Relaxed structures from a DFT study of a Ga vacancy near the interface of Al2O3 on GaN(0001)

They can include metastable forms and reference structures, such as a clean host or a free molecule. Learned potentials proposed many of the starting structures, and made any amorphous part.

A periodic cell (Al52Ga74H4N75O79, charge +2, net moment 1 μB), relaxed in r2SCAN:
284
Lattice="11.4785 0 0 -0.4415 11.47 0 -0.3313 -0.3754 23.6772" pbc="T T T"
N 2.468 4 0.011
N 0.77 10.091 0.033
N 8.703 2.454 0.143
N 10.897 4.785 0.108
N 7.787 5.507 0.126
N 0.31 1.681 0.19
N 4.677 6.269 0.185
N 1.639 7.067 0.211
N 6.906 8.493 0.232
N 3.882 9.382 0.174
N 6.511 0.167 0.269
N 10.003 7.836 0.299
N 9.118 10.875 0.304
N 5.57 3.244 0.431
Ga 4.247 4.471 0.469
Ga 2.136 2.188 0.665
Ga 1.176 5.264 0.734
Ga 2.52 10.629 0.741
Ga 5.125 1.439 0.754
Ga 10.455 3.006 0.761
Ga 7.375 3.748 0.769
Ga 9.533 6.019 0.803
Ga 0.309 8.359 0.828
Ga 5.631 9.814 0.846
Ga 10.938 11.322 0.794
Ga 8.276 0.72 0.877
Ga 6.44 6.702 0.876
Ga 3.413 7.604 0.867
Ga 8.639 9.065 0.913
N 5.185 1.416 2.741
N 2.134 2.223 2.653
N 10.531 2.973 2.72
N 1.209 5.287 2.691
N 3.328 7.673 2.719
N 2.52 10.678 2.702
N 10.936 11.362 2.737
N 8.288 0.682 2.804
N 7.49 3.723 2.751
N 9.588 6.031 2.759
N 0.301 8.339 2.761
N 8.653 9.05 2.837
N 5.631 9.85 2.779
N 6.348 6.671 3.008
Ga 3.834 9.351 3.347
Ga 6.528 0.135 3.418
Ga 3.427 0.934 3.386
Ga 0.338 1.659 3.361
Ga 8.803 2.44 3.418
Ga 5.867 3.056 3.402
Ga 10.905 4.767 3.385
Ga 1.692 7.086 3.36
Ga 10.043 7.816 3.41
Ga 0.799 10.103 3.39
Ga 9.166 10.85 3.413
Ga 2.231 3.923 3.452
Ga 7.884 5.472 3.451
Ga 6.885 8.567 3.486
N 5.245 5.974 3.647
N 4.994 6.255 5.044
N 6.557 0.179 5.35
N 3.449 0.937 5.324
N 0.392 1.697 5.311
N 5.699 3.204 5.289
N 2.591 3.997 5.294
N 10.996 4.744 5.331
N 1.706 7.035 5.312
N 3.909 9.378 5.306
N 0.814 10.105 5.334
N 8.791 2.455 5.357
N 7.934 5.501 5.367
N 10.099 7.806 5.354
N 7.012 8.613 5.399
N 9.222 10.881 5.353
Ga 3.488 7.579 5.823
Ga 4.391 4.507 5.854
Ga -0.051 -0.089 6
Ga 8.329 0.668 5.999
Ga 5.212 1.422 5.977
Ga 2.14 2.182 6.004
Ga 10.557 2.962 6.003
Ga 7.476 3.729 5.996
Ga 1.258 5.291 6.003
Ga 9.686 6.027 6.003
Ga 6.659 6.816 5.976
Ga 0.388 8.325 5.986
Ga 8.799 9.102 6.006
Ga 5.66 9.874 5.997
Ga 2.567 10.617 5.982
N 4.36 4.527 7.792
N 3.49 7.552 7.797
N -0.038 -0.095 7.947
N 8.329 0.664 7.937
N 5.208 1.452 7.903
N 2.135 2.204 7.936
N 10.558 2.952 7.947
N 7.453 3.733 7.919
N 1.258 5.257 7.946
N 9.656 6.018 7.935
N 6.586 6.812 7.89
N 0.393 8.31 7.932
N 8.81 9.09 7.943
N 5.668 9.885 7.926
N 2.566 10.621 7.919
Ga 5.666 3.238 8.499
Ga 2.62 3.987 8.525
Ga 4.81 6.304 8.471
Ga 1.735 7.058 8.546
Ga 7.019 8.623 8.531
Ga 3.897 9.346 8.519
Ga 6.546 0.206 8.582
Ga 3.457 0.92 8.59
Ga 0.382 1.665 8.64
Ga 8.779 2.443 8.563
Ga 10.948 4.744 8.598
Ga 7.889 5.525 8.573
Ga 10.114 7.789 8.602
Ga 0.823 10.081 8.62
Ga 9.235 10.879 8.602
N 5.655 3.257 10.418
N 4.811 6.324 10.383
N 6.511 0.257 10.521
N 3.426 0.918 10.532
N 8.772 2.452 10.489
N 2.638 3.98 10.478
N 7.846 5.534 10.521
N 1.735 7.031 10.528
N 10.102 7.755 10.544
N 7.019 8.666 10.453
N 3.878 9.365 10.456
N 9.247 10.889 10.539
N 0.373 1.633 10.618
N 10.913 4.743 10.558
N 0.824 10.019 10.575
Ga 7.419 3.719 11.045
Ga 1.263 5.221 10.996
Ga 10.509 2.928 11.147
Ga 4.408 4.565 11.056
Ga 6.537 6.868 11.07
Ga 3.52 7.585 11.079
Ga 8.804 9.111 11.102
Ga 5.654 9.921 11.056
Ga 8.309 0.669 11.195
Ga 5.162 1.527 11.173
Ga 2.152 2.213 11.18
Ga 0.374 8.236 11.248
Ga 2.563 10.601 11.2
Ga 9.57 6.024 11.276
Ga -0.481 11.272 11.312
H 8.347 0.616 12.727
O 1.134 5.041 12.827
O 6.595 7.381 12.832
O 4.755 1.98 12.939
O 7.334 3.357 12.863
O 4.825 4.806 12.882
O 3.898 7.503 12.879
O 9.089 8.967 12.929
O 5.337 9.995 12.864
O 1.846 2.457 13.004
O 10.423 3.009 13.079
O 9.059 6.14 13.122
O 0.248 7.858 13.146
O -0.234 10.72 13.108
O 2.563 10.816 13.077
Al 5.622 3.333 13.72
Al 8.15 7.675 13.662
Al 0.545 3.596 13.772
Al 5.306 8.387 13.796
Al 8.755 2.905 13.871
Al 4.053 6.06 13.906
Al 0.866 6.393 13.927
Al 4.166 10.889 13.926
Al 10.582 9.207 14.076
Al 1.145 11.122 14.323
Al 2.892 2.388 14.45
O 8.665 1.344 14.754
O -0.259 5.251 14.831
O 2.453 6.201 14.75
O 6.969 8.634 14.841
O 4.116 3.645 14.939
Al 9.373 5.746 14.888
O 5.554 0.476 14.977
O 4.262 9.426 14.965
O 5.088 6.859 15.066
O 9.662 7.634 15.098
O 3.072 0.729 15.172
O 0.441 0.765 15.226
O 6.646 2.99 15.21
O 8.982 4.036 15.161
O 0.71 9.592 15.235
O 9.448 10.265 15.226
O 1.4 3.131 15.316
Al 10.161 0.522 15.382
Al 7.03 1.19 15.571
O 7.561 5.979 15.625
Al 7.958 9.657 15.925
Al 6.507 7.336 16.116
Al 7.463 4.255 16.227
Al 4.508 0.841 16.452
Al 2.45 6.532 16.481
O 7.243 11.102 16.549
Al 0.633 2.038 16.609
Al -0.117 5.156 16.635
Al 4.309 3.985 16.664
Al 4.088 9.185 16.654
O 10.322 1.559 16.813
O 0.745 6.657 16.817
O 2.632 8.234 16.866
Al 0.951 8.997 16.88
O 9.752 5.844 16.981
Al 9.601 7.63 17.001
O 7.96 8.291 17.076
O 6.131 1.453 17.189
O 3.78 2.377 17.186
O 5.89 4.599 17.258
O 3.168 5.202 17.41
O 5.34 8.083 17.351
O 0.134 3.661 17.511
O 10.73 8.917 17.452
O 3.973 10.779 17.457
O 8.458 3.851 17.757
Al 9.45 2.448 18.025
Al 7.098 0.346 18.058
O 1.513 1.42 18.127
O 1.525 9.842 18.471
Al 9.026 5.388 18.693
O 8.437 1.173 18.761
Al 3.126 2.267 18.803
Al 5.867 4.71 19.044
O 9.651 7.232 19.031
Al 5.057 7.71 19.057
Al 10.229 9.315 19.125
Al 1.498 -0.041 19.205
Al 2.899 5.332 19.343
O 5.877 10.8 19.267
O -0.669 11.046 19.309
Al 0.255 3.494 19.369
O 2.116 3.656 19.437
O 4.622 6.036 19.393
O 1.619 6.638 19.441
O 3.724 8.824 19.442
O 8.646 10.136 19.417
Al 4.061 10.665 19.354
O 10.505 2.222 19.463
O 4.793 3.325 19.498
O 10.641 4.963 19.489
O 3.374 0.635 19.6
Al 1.913 8.448 19.648
Al 9.816 0.513 19.695
O 7.467 5.217 19.695
Al -0.248 6.683 19.842
Al 7.072 9.695 19.911
O 6.469 8.098 19.968
O 0.077 8.518 20.096
O 1.57 -0.264 21.139
Al 5.183 2.966 21.208
O 0.467 3.607 21.305
O 3.011 5.165 21.282
O 3.96 10.637 21.319
O 9.256 0.645 21.43
O 6.623 2.072 21.435
O 2.013 8.653 21.468
O 3.48 2.331 21.576
O 8.868 3.854 21.601
O 5.726 4.722 21.584
Al 7.522 5.122 21.647
O 10.736 6.322 21.575
Al 3.173 0.475 21.667
Al 2.194 3.643 21.738
O 7.191 9.742 21.693
O 7.967 6.893 21.761
O 4.801 7.64 21.768
O 9.986 9.266 21.759
Al 0.45 9.596 21.763
Al 8.266 2.129 21.937
Al 10.536 4.519 21.889
Al 6.591 8.051 21.933
Al 4.434 5.915 21.974
Al 3.636 9.017 22.002
Al 9.581 7.53 22.151
Al 8.724 10.477 22.158
H -0.043 1.283 22.846
H 6.196 -0.223 22.924
H 1.307 6.736 22.869
N 3.082 0.526 23.651

A periodic cell (Al52Ga74H4N75O79, charge +4, net moment 1 μB), relaxed in HSE06:
284
Lattice="11.4785 0 0 -0.4415 11.47 0 -0.3313 -0.3754 23.6772" pbc="T T T"
N 2.483 3.992 -0.002
N 0.777 10.085 0.031
N 10.904 4.77 0.088
N 7.797 5.486 0.129
N 0.319 1.673 0.184
N 8.699 2.448 0.162
N 4.69 6.261 0.162
N 1.639 7.059 0.202
N 6.921 8.495 0.224
N 3.895 9.384 0.153
N 6.513 0.176 0.275
N 10.011 7.827 0.29
N 9.126 10.871 0.292
Ga 4.239 4.475 0.473
Ga 2.14 2.181 0.651
Ga 1.176 5.245 0.705
Ga 3.426 7.601 0.72
Ga 2.523 10.626 0.714
Ga 5.116 1.4 0.821
Ga 10.465 2.995 0.753
Ga 7.413 3.751 0.825
Ga 9.553 6.008 0.776
Ga 6.472 6.701 0.816
Ga 0.307 8.358 0.807
Ga 5.649 9.812 0.83
Ga 10.943 11.317 0.779
Ga 8.287 0.708 0.878
Ga 8.657 9.065 0.891
N 5.514 3.293 1.013
N 2.157 2.187 2.644
N 3.244 7.742 2.643
N 10.567 2.952 2.715
N 1.235 5.264 2.681
N 9.627 6.026 2.74
N 2.53 10.621 2.696
N 10.959 11.342 2.729
N 8.312 0.656 2.806
N 5.204 1.262 2.781
N 7.58 3.703 2.788
N 0.339 8.321 2.753
N 8.698 9.045 2.82
N 5.663 9.791 2.777
N 6.383 6.676 2.944
Ga 5.853 3.015 3.176
Ga 6.57 0.087 3.438
Ga 3.436 0.897 3.392
Ga 0.354 1.634 3.359
Ga 8.841 2.408 3.431
Ga 10.917 4.739 3.378
Ga 1.627 7.03 3.386
Ga 10.061 7.804 3.401
Ga 3.884 9.406 3.377
Ga 0.802 10.092 3.397
Ga 9.195 10.843 3.412
Ga 2.21 3.871 3.45
Ga 7.967 5.429 3.454
Ga 6.958 8.574 3.484
N 5.346 6.023 3.578
N 5.197 6.121 4.83
N 5.684 3.202 5.154
N 3.443 0.942 5.322
N 0.395 1.693 5.306
N 2.57 3.997 5.282
N 11.002 4.74 5.323
N 1.682 7.033 5.32
N 10.087 7.801 5.343
N 3.906 9.377 5.318
N 0.818 10.1 5.34
N 9.235 10.877 5.349
N 6.569 0.158 5.359
N 8.801 2.441 5.359
N 7.95 5.5 5.351
N 7.021 8.627 5.389
Ga 4.373 4.432 5.81
Ga 5.228 1.435 5.932
Ga 7.454 3.709 5.94
Ga -0.052 -0.082 6.014
Ga 8.34 0.661 6.007
Ga 2.129 2.179 6.015
Ga 10.558 2.955 6.009
Ga 1.248 5.271 6.03
Ga 9.7 6.018 6.011
Ga 6.721 6.841 5.966
Ga 3.231 7.794 6.049
Ga 0.328 8.346 6.012
Ga 8.807 9.114 6.018
Ga 5.675 9.876 6.027
Ga 2.547 10.668 6.008
N 4.355 4.546 7.738
N 8.331 0.666 7.935
N 5.207 1.466 7.866
N 2.132 2.217 7.935
N 10.56 2.958 7.944
N 7.443 3.738 7.869
N 9.652 6.024 7.931
N 6.571 6.82 7.86
N 3.452 7.585 7.889
N 0.382 8.318 7.942
N 8.805 9.095 7.943
N 5.659 9.887 7.938
N 2.562 10.633 7.93
N -0.037 -0.088 7.952
N 1.252 5.269 7.955
Ga 8.772 2.455 8.546
Ga 5.666 3.248 8.477
Ga 2.618 3.996 8.532
Ga 4.81 6.303 8.466
Ga 7.017 8.629 8.543
Ga 6.545 0.223 8.575
Ga 3.461 0.944 8.594
Ga 10.937 4.744 8.612
Ga 7.879 5.52 8.558
Ga 1.686 7.056 8.617
Ga 10.098 7.793 8.62
Ga 3.9 9.394 8.585
Ga 0.816 10.093 8.646
Ga 9.234 10.886 8.615
Ga 0.38 1.674 8.657
N 5.652 3.272 10.387
N 4.807 6.331 10.37
N 6.511 0.262 10.506
N 3.424 0.933 10.528
N 8.768 2.47 10.466
N 2.637 3.993 10.476
N 7.839 5.542 10.499
N 10.1 7.764 10.55
N 7.019 8.672 10.453
N 3.876 9.381 10.491
N 9.247 10.896 10.544
N 0.373 1.644 10.626
N 10.909 4.751 10.558
N 1.725 7.037 10.562
N 0.824 10.026 10.589
Ga 7.414 3.728 11.037
Ga 1.255 5.222 11.019
Ga 4.409 4.57 11.058
Ga 6.537 6.873 11.071
Ga 3.52 7.59 11.092
Ga 8.802 9.12 11.114
Ga 5.663 9.932 11.07
Ga 8.307 0.689 11.178
Ga 5.17 1.539 11.158
Ga 2.153 2.226 11.198
Ga 10.499 2.935 11.15
Ga 2.558 10.623 11.223
Ga 9.561 6.03 11.272
Ga 0.364 8.248 11.28
Ga -0.483 11.282 11.325
H 8.349 0.666 12.715
O 1.116 5.052 12.84
O 6.603 7.388 12.827
O 4.791 1.98 12.908
O 7.332 3.376 12.851
O 4.814 4.805 12.88
O 3.909 7.497 12.879
O 9.094 8.974 12.935
O 5.35 9.988 12.871
O 1.842 2.48 13.02
O 10.407 3.019 13.072
O 9.056 6.151 13.111
O -0.228 10.727 13.115
O 2.567 10.832 13.093
O 0.249 7.868 13.164
Al 5.615 3.329 13.71
Al 8.154 7.681 13.665
Al 0.519 3.608 13.777
Al 5.314 8.378 13.801
Al 8.736 2.907 13.869
Al 4.055 6.06 13.911
Al 0.861 6.401 13.947
Al 4.174 10.871 13.921
Al 10.585 9.221 14.086
Al 1.138 11.138 14.343
Al 2.843 2.408 14.498
O 8.65 1.344 14.746
O -0.274 5.257 14.832
O 2.457 6.204 14.756
O 6.973 8.631 14.841
O 4.102 3.641 14.939
Al 9.366 5.748 14.869
O 5.528 0.48 14.969
O 4.264 9.417 14.964
O 5.097 6.86 15.062
O 9.663 7.63 15.097
O 3.034 0.749 15.193
O 0.414 0.777 15.231
O 6.646 2.997 15.198
O 8.982 4.039 15.158
O 9.446 10.265 15.234
O 1.353 3.147 15.333
O 0.703 9.609 15.252
Al 10.137 0.525 15.386
Al 7.012 1.191 15.557
O 7.576 5.988 15.62
Al 7.955 9.657 15.924
Al 6.512 7.336 16.111
Al 7.471 4.263 16.214
Al 4.492 0.837 16.438
Al 2.446 6.526 16.488
O 7.234 11.105 16.534
Al 0.592 2.035 16.612
Al -0.129 5.143 16.632
Al 4.082 9.177 16.648
Al 4.315 3.982 16.66
O 10.295 1.562 16.82
O 0.748 6.628 16.818
O 2.622 8.23 16.881
Al 0.949 9.011 16.89
O 9.755 5.848 17.015
Al 9.601 7.629 16.979
O 7.964 8.294 17.077
O 6.114 1.448 17.173
O 3.764 2.377 17.174
O 5.892 4.624 17.229
O 3.18 5.202 17.426
O 5.335 8.077 17.353
O 0.118 3.661 17.535
O 10.736 8.895 17.472
O 3.958 10.774 17.453
O 8.445 3.86 17.766
Al 7.084 0.344 18.038
Al 9.426 2.447 18.034
O 1.483 1.41 18.134
O 1.528 9.845 18.487
Al 9.029 5.391 18.706
O 8.415 1.167 18.766
Al 3.063 2.242 18.755
Al 5.879 4.734 18.999
O 9.653 7.225 19.077
Al 5.057 7.718 19.057
Al 10.219 9.292 19.14
Al 1.477 -0.051 19.222
Al 2.901 5.326 19.331
Al 4.049 10.67 19.334
O 5.866 10.802 19.254
O -0.679 11.029 19.34
O 4.822 3.351 19.447
Al 0.241 3.474 19.376
O 4.633 6.042 19.426
O 1.617 6.631 19.445
O 8.643 10.133 19.44
O 10.486 2.21 19.467
O 2.121 3.635 19.461
O 3.725 8.825 19.47
O 3.365 0.655 19.609
O 10.622 4.941 19.551
Al 1.91 8.442 19.648
Al 9.798 0.504 19.693
O 7.456 5.212 19.708
Al -0.243 6.677 19.853
Al 7.059 9.709 19.91
O 6.466 8.107 19.974
O 0.084 8.515 20.112
Al 5.196 2.962 21.11
O 1.582 -0.261 21.151
O 0.474 3.577 21.309
O 3.008 5.165 21.273
O 3.971 10.651 21.31
O 9.235 0.646 21.434
O 6.584 2.075 21.538
O 2.018 8.65 21.472
O 3.542 2.349 21.615
O 8.857 3.837 21.609
O 5.72 4.679 21.633
Al 7.519 5.102 21.637
O 10.756 6.32 21.594
Al 3.193 0.481 21.651
Al 2.207 3.635 21.701
Al 0.454 9.593 21.746
O 7.184 9.743 21.695
Al 10.535 4.508 21.841
O 7.964 6.874 21.772
O 4.811 7.636 21.777
O 9.987 9.258 21.765
Al 4.447 5.907 21.917
Al 6.601 8.049 21.912
Al 8.254 2.122 21.954
Al 3.65 9.025 21.954
Al 9.582 7.521 22.133
Al 8.723 10.471 22.138
H -0.036 1.277 22.841
H 6.192 -0.206 22.932
H 1.272 6.724 22.862
N 3.1 0.53 23.655

A periodic cell (Al52Ga74H4N75O79, charge +4, net moment 1 μB), relaxed in HSE06:
284
Lattice="11.4785 0 0 -0.4415 11.47 0 -0.3313 -0.3754 23.6772" pbc="T T T"
N 0.793 10.059 0.039
N 10.918 4.77 0.115
N 4.718 6.223 0.134
N 0.32 1.661 0.186
N 8.706 2.453 0.164
N 7.796 5.491 0.158
N 6.943 8.51 0.219
N 3.919 9.328 0.233
N 6.526 0.182 0.265
N 1.743 7.053 0.341
N 10.044 7.821 0.288
N 9.139 10.872 0.285
Ga 4.249 4.439 0.427
Ga 2.142 2.157 0.649
Ga 1.195 5.229 0.729
Ga 2.534 10.591 0.733
Ga 5.115 1.383 0.818
Ga 10.472 2.991 0.762
Ga 7.413 3.749 0.829
Ga 9.556 6.011 0.795
Ga 6.469 6.726 0.789
Ga 0.344 8.333 0.827
Ga 5.683 9.829 0.837
Ga 10.956 11.301 0.777
Ga 8.302 0.711 0.875
Ga 3.556 7.539 0.861
Ga 8.69 9.061 0.88
N 5.516 3.274 0.999
N 2.147 2.148 2.642
N 10.562 2.955 2.721
N 1.238 5.247 2.7
N 2.556 10.553 2.708
N 10.975 11.317 2.728
N 8.323 0.675 2.802
N 5.188 1.253 2.776
N 7.545 3.721 2.79
N 9.547 6.034 2.76
N 0.435 8.266 2.773
N 8.736 9.045 2.811
N 5.69 9.839 2.772
N 6.167 6.788 2.922
N 3.779 7.402 2.925
Ga 5.835 2.997 3.171
Ga 6.582 0.119 3.443
Ga 3.428 0.863 3.4
Ga 0.339 1.617 3.364
Ga 8.829 2.435 3.434
Ga 10.871 4.755 3.386
Ga 1.723 6.973 3.44
Ga 10.095 7.789 3.409
Ga 3.943 9.412 3.418
Ga 0.816 10.063 3.416
Ga 9.203 10.85 3.413
Ga 2.171 3.823 3.465
Ga 7.809 5.481 3.451
N 4.88 6.697 3.53
Ga 6.979 8.62 3.457
N 4.809 6.447 4.926
N 5.642 3.251 5.128
N 3.423 0.937 5.323
N 0.372 1.695 5.306
N 2.537 3.991 5.287
N 10.96 4.756 5.323
N 7.861 5.539 5.343
N 1.692 7.04 5.341
N 10.089 7.81 5.342
N 3.897 9.398 5.331
N 0.805 10.103 5.345
N 9.215 10.884 5.346
N 6.556 0.193 5.358
N 8.774 2.465 5.357
N 6.998 8.631 5.361
Ga 4.336 4.487 5.791
Ga 5.197 1.458 5.927
Ga 7.42 3.734 5.93
Ga 6.596 6.851 5.933
Ga 3.424 7.635 5.925
Ga -0.065 -0.087 6.015
Ga 8.329 0.679 6.007
Ga 2.111 2.172 6.02
Ga 10.537 2.966 6.007
Ga 1.217 5.284 6.025
Ga 9.641 6.037 5.994
Ga 0.357 8.335 6.01
Ga 8.792 9.109 6.005
Ga 5.661 9.899 6.016
Ga 2.544 10.639 6.013
N 4.335 4.558 7.726
N 6.537 6.832 7.841
N 3.454 7.581 7.842
N 8.318 0.678 7.931
N 5.189 1.479 7.859
N 2.115 2.219 7.938
N 10.543 2.964 7.939
N 7.42 3.747 7.857
N 1.232 5.274 7.948
N 9.624 6.031 7.916
N 0.371 8.323 7.939
N 8.787 9.103 7.93
N 5.648 9.9 7.925
N 2.547 10.637 7.932
N -0.052 -0.084 7.951
Ga 8.753 2.468 8.54
Ga 5.644 3.261 8.469
Ga 2.598 4.003 8.521
Ga 7.848 5.536 8.533
Ga 4.783 6.316 8.469
Ga 6.998 8.636 8.524
Ga 3.881 9.376 8.55
Ga 6.529 0.232 8.564
Ga 3.446 0.943 8.59
Ga 10.918 4.755 8.595
Ga 1.698 7.069 8.578
Ga 10.087 7.801 8.598
Ga 0.804 10.095 8.64
Ga 9.219 10.894 8.606
Ga 0.362 1.678 8.654
N 5.637 3.277 10.384
N 4.792 6.332 10.374
N 7.005 8.679 10.438
N 6.5 0.271 10.495
N 3.414 0.934 10.526
N 8.753 2.48 10.46
N 2.622 3.998 10.47
N 10.894 4.757 10.544
N 7.818 5.549 10.478
N 1.718 7.04 10.541
N 10.087 7.773 10.53
N 3.864 9.383 10.469
N 9.236 10.907 10.537
N 0.358 1.65 10.626
N 0.811 10.032 10.587
Ga 7.399 3.737 11.032
Ga 1.24 5.23 11.006
Ga 10.484 2.944 11.144
Ga 4.394 4.572 11.056
Ga 6.522 6.883 11.054
Ga 3.506 7.598 11.079
Ga 8.791 9.129 11.091
Ga 5.645 9.94 11.051
Ga 8.294 0.698 11.17
Ga 5.159 1.542 11.151
Ga 2.142 2.228 11.183
Ga 9.546 6.038 11.227
Ga 2.549 10.621 11.217
Ga 0.357 8.246 11.257
Ga -0.493 11.286 11.324
H 8.336 0.682 12.708
O 1.085 5.049 12.834
O 6.586 7.403 12.813
O 4.796 1.965 12.913
O 7.33 3.386 12.851
O 4.802 4.796 12.885
O 3.902 7.515 12.872
O 9.089 8.992 12.916
O 5.336 10.012 12.857
O 1.85 2.477 13.01
O 10.403 3.024 13.074
O 9.031 6.163 13.065
O 0.246 7.865 13.146
O -0.232 10.731 13.123
O 2.556 10.823 13.092
Al 8.138 7.704 13.631
Al 5.617 3.322 13.716
Al 0.53 3.588 13.762
Al 5.302 8.405 13.785
Al 8.73 2.906 13.876
Al 4.066 6.076 13.89
Al 0.864 6.404 13.941
Al 4.167 10.904 13.918
Al 10.587 9.225 14.062
Al 1.137 11.108 14.362
Al 2.853 2.389 14.486
O 2.469 6.183 14.734
O 8.658 1.343 14.752
Al 9.366 5.742 14.781
O 6.97 8.645 14.826
O -0.285 5.297 14.857
O 5.541 0.494 14.976
O 4.123 3.599 14.952
O 9.66 7.623 15.038
O 4.276 9.44 14.961
O 5.1 6.866 15.055
O 3.052 0.728 15.184
O 6.678 3.012 15.2
O 8.999 4.055 15.157
O 9.441 10.263 15.245
O 0.427 0.758 15.258
O 1.36 3.134 15.319
O 0.682 9.568 15.264
Al 10.147 0.527 15.398
Al 7.019 1.209 15.568
O 7.61 6.006 15.625
Al 7.926 9.691 15.911
Al 6.515 7.343 16.094
Al 7.496 4.283 16.229
Al 4.5 0.837 16.443
Al 2.49 6.523 16.461
O 7.225 11.127 16.547
Al 0.597 2.053 16.615
Al 4.099 9.187 16.644
Al 4.327 3.961 16.67
Al -0.137 5.215 16.663
O 10.296 1.608 16.809
O 0.778 6.708 16.765
Al 9.58 7.677 16.848
O 2.668 8.216 16.866
Al 0.939 8.89 16.89
O 9.787 5.947 17.142
O 7.965 8.319 17.057
O 6.115 1.472 17.181
O 3.755 2.364 17.188
O 5.902 4.628 17.231
O 5.357 8.082 17.348
O 3.185 5.192 17.422
O 0.152 3.715 17.541
O 10.72 8.824 17.518
O 3.975 10.777 17.458
O 8.475 3.907 17.78
Al 9.423 2.471 18.042
Al 7.077 0.364 18.052
O 1.475 1.389 18.138
O 1.532 9.799 18.475
O 8.42 1.18 18.765
Al 3.041 2.208 18.758
Al 9.046 5.458 18.781
Al 5.893 4.731 19.004
Al 5.07 7.715 19.05
Al 1.463 -0.101 19.203
Al 10.186 9.21 19.198
Al 2.911 5.311 19.328
O 9.634 7.255 19.344
Al 4.052 10.654 19.339
O 5.863 10.818 19.269
O -0.687 10.984 19.34
O 4.839 3.352 19.448
Al 0.243 3.481 19.385
O 4.641 6.04 19.435
O 1.628 6.618 19.444
O 8.631 10.136 19.443
O 10.5 2.207 19.454
O 2.129 3.616 19.475
O 3.74 8.817 19.46
O 3.371 0.63 19.618
O 10.636 4.949 19.606
Al 9.808 0.489 19.679
O 7.457 5.22 19.732
Al 1.936 8.431 19.664
Al -0.209 6.675 19.937
Al 7.052 9.718 19.92
O 6.473 8.109 19.976
O 0.132 8.514 20.153
O 1.593 -0.294 21.146
Al 5.209 2.946 21.105
O 0.479 3.55 21.321
O 3.014 5.149 21.271
O 3.975 10.617 21.343
O 9.25 0.648 21.429
O 6.602 2.065 21.532
O 2.053 8.612 21.505
O 3.556 2.329 21.619
O 8.869 3.843 21.63
O 5.73 4.662 21.639
Al 7.523 5.097 21.648
Al 3.196 0.453 21.651
Al 2.214 3.613 21.689
O 10.834 6.306 21.676
O 7.188 9.747 21.701
O 7.971 6.861 21.8
O 4.831 7.628 21.792
O 9.993 9.252 21.758
Al 0.476 9.566 21.753
Al 10.558 4.502 21.865
Al 4.458 5.897 21.893
Al 6.619 8.05 21.91
Al 8.27 2.12 21.954
Al 3.666 8.996 22.016
Al 9.606 7.504 22.11
Al 8.736 10.47 22.129
H -0.043 1.27 22.843
H 6.208 -0.199 22.922
H 1.473 6.753 23
N 3.102 0.497 23.661
N 2.154 3.595 23.67
